Relaxed surfaces of Cu3Ag (P4/nmm)

Miller indices refer to the conventional cell with roughly a = 2.7 Å, c = 14.3 Å. A slab's termination, or an adsorbate's site, needn't be the most stable one. Unless it was free, the lattice is the bulk crystal's, which may come from another functional.

A (001) slab (2 Ag and 6 Cu atoms), relaxed in r2SCAN:
8
Lattice="2.7464 0 0 0 2.7464 0 0 0 25.8992" pbc="T T F"
Ag 2.06 2.06 7.219
Cu 0.687 0.687 9.086
Cu 2.06 2.06 10.643
Cu 0.687 0.687 12.181
Cu 2.06 2.06 13.719
Cu 0.687 0.687 15.257
Cu 2.06 2.06 16.813
Ag 0.687 0.687 18.68
